Relaxed surfaces of CdGeS2O8 (C2/m)

Miller indices refer to the conventional cell with roughly a = 8.2 Å, b = 5.3 Å, c = 7.0 Å, beta = 90.3°. A slab's termination, or an adsorbate's site, needn't be the most stable one. Unless it was free, the lattice is the bulk crystal's, which may come from another functional.

A (001) slab (4 Cd, 4 Ge, 32 O and 8 S atoms), relaxed in r2SCAN with the first 18 atoms held:
48
Lattice="5.3548 0 0 0 8.2068 0 0 0 29.0086" pbc="T T F"
O 1.459 0.269 12.638
O 3.895 0.269 12.638
S 2.677 1.15 12.64
O 1.218 4.373 12.638
O 4.137 4.373 12.638
S 0 5.253 12.64
O 2.677 1.935 13.88
O 0 6.038 13.88
Ge 0 0.021 14.504
Ge 2.677 4.125 14.504
O 0 2.212 15.129
O 2.677 6.315 15.129
S 0 2.996 16.368
O 1.218 3.877 16.371
O 4.137 3.877 16.371
S 2.677 7.1 16.368
O 1.459 7.98 16.371
O 3.895 7.98 16.371
Ge 0 0.221 7.548
O 2.677 6.533 7.601
O 0 2.04 7.955
S 2.677 7.17 8.877
O 1.44 8.102 8.996
O 3.915 8.102 8.996
O 1.208 3.772 9.112
O 4.147 3.772 9.112
S 0 2.958 9.198
O 2.677 6.363 10.086
O 0 2.128 10.407
Cd 2.677 4.135 10.768
Cd 0 8.201 10.913
O 2.677 1.946 11.42
O 0 6.045 11.405
O 0 2.2 17.588
O 2.677 6.308 17.603
Cd 2.677 4.152 18.096
Cd 0 0.011 18.241
O 2.677 2.018 18.602
O 0 5.99 18.923
S 2.677 1.188 19.811
O 1.469 0.374 19.897
O 3.886 0.374 19.897
O 1.237 4.251 20.012
O 4.118 4.251 20.012
S 0 5.183 20.132
O 2.677 2.107 21.053
O 0 5.82 21.407
Ge 2.677 3.925 21.46

A (001) slab (2 Cd, 2 Ge, 16 O and 4 S atoms), relaxed in r2SCAN with the first 9 atoms held:
24
Lattice="4.8996 0 0 1.9735 4.4846 0 0 0 28.4424" pbc="T T F"
O 4.304 1.354 12.714
S 4.376 2.855 12.711
O 2.973 3.394 12.714
O 5.041 3.289 13.938
Cd 6.861 4.477 14.504
O 1.808 1.18 15.07
O 3.876 1.075 16.295
S 2.474 1.614 16.297
O 2.545 3.115 16.295
Cd 6.871 4.483 7.154
O 1.892 1.234 7.675
O 3.911 1.1 8.986
S 2.509 1.637 8.952
O 2.582 3.137 8.986
O 1.802 1.175 10.148
Ge 6.858 4.475 10.857
O 5.033 3.284 11.469
O 1.807 1.179 17.53
Ge 0.053 0.034 18.142
O 5.269 3.438 18.32
O 4.367 1.423 19.337
O 3.062 3.424 19.337
S 4.491 2.93 19.511
O 5.045 3.292 20.759
